Relaxed crystal structures

InGa2AlO6 (C2/c), relaxed in r2SCAN+rVV10:
{"group": "C2/c", "cell": {"a": 9.393, "b": 8.966, "c": 5.243, "beta": 98.09}, "sites": [["In", "4e", 0, 0.094, 0.25], ["Ga", "8f", 0.1836, 0.4077, 0.2957], ["Al", "4e", 0, 0.723, 0.25], ["O", "8f", 0.106, 0.2633, 0.0767], ["O", "8f", 0.1162, 0.1022, 0.6389], ["O", "8f", 0.1314, 0.4133, 0.627]]}

InGa2AlO6 (Cm), relaxed in r2SCAN+rVV10:
{"group": "Cm", "cell": {"a": 12.351, "b": 3.083, "c": 5.91, "beta": 103.42}, "sites": [["Ga", "2a", 0.0905, 0, 0.7946], ["Ga", "2a", 0.9014, 0, 0.1974], ["In", "2a", 0.3326, 0, 0.6694], ["Al", "2a", 0.6425, 0, 0.2997], ["O", "2a", 0.1449, 0, 0.1113], ["O", "2a", 0.8162, 0, 0.9009], ["O", "2a", 0.1529, 0, 0.5347], ["O", "2a", 0.8065, 0, 0.4013], ["O", "2a", 0.4859, 0, 0.2494], ["O", "2a", 0.5063, 0, 0.7449]]}

InGa2AlO6 (C2/m), relaxed in r2SCAN+rVV10:
{"group": "C2/m", "cell": {"a": 12.324, "b": 3.077, "c": 11.865, "beta": 103.83}, "sites": [["Ga", "4i", 0.1085, 0, 0.3976], ["Ga", "4i", 0.0866, 0, 0.9028], ["In", "4i", 0.3486, 0, 0.3362], ["Al", "4i", 0.3452, 0, 0.8467], ["O", "4i", 0.1543, 0, 0.0571], ["O", "4i", 0.1779, 0, 0.5526], ["O", "4i", 0.1668, 0, 0.267], ["O", "4i", 0.1804, 0, 0.7998], ["O", "4i", 0.4982, 0, 0.1297], ["O", "4i", 0.4771, 0, 0.6206]]}

Ga2AlAsSe3 (Cm), relaxed in r2SCAN+rVV10:
{"group": "Cm", "cell": {"a": 7.778, "b": 7.802, "c": 6.702, "beta": 125.04}, "sites": [["Ga", "4b", 0, 0.2365, 0], ["Al", "2a", 0.4795, 0, 0.4803], ["As", "2a", 0.1038, 0, 0.2743], ["Se", "2a", 0.63, 0, 0.2481], ["Se", "4b", 0.1133, 0.2398, 0.7235]]}
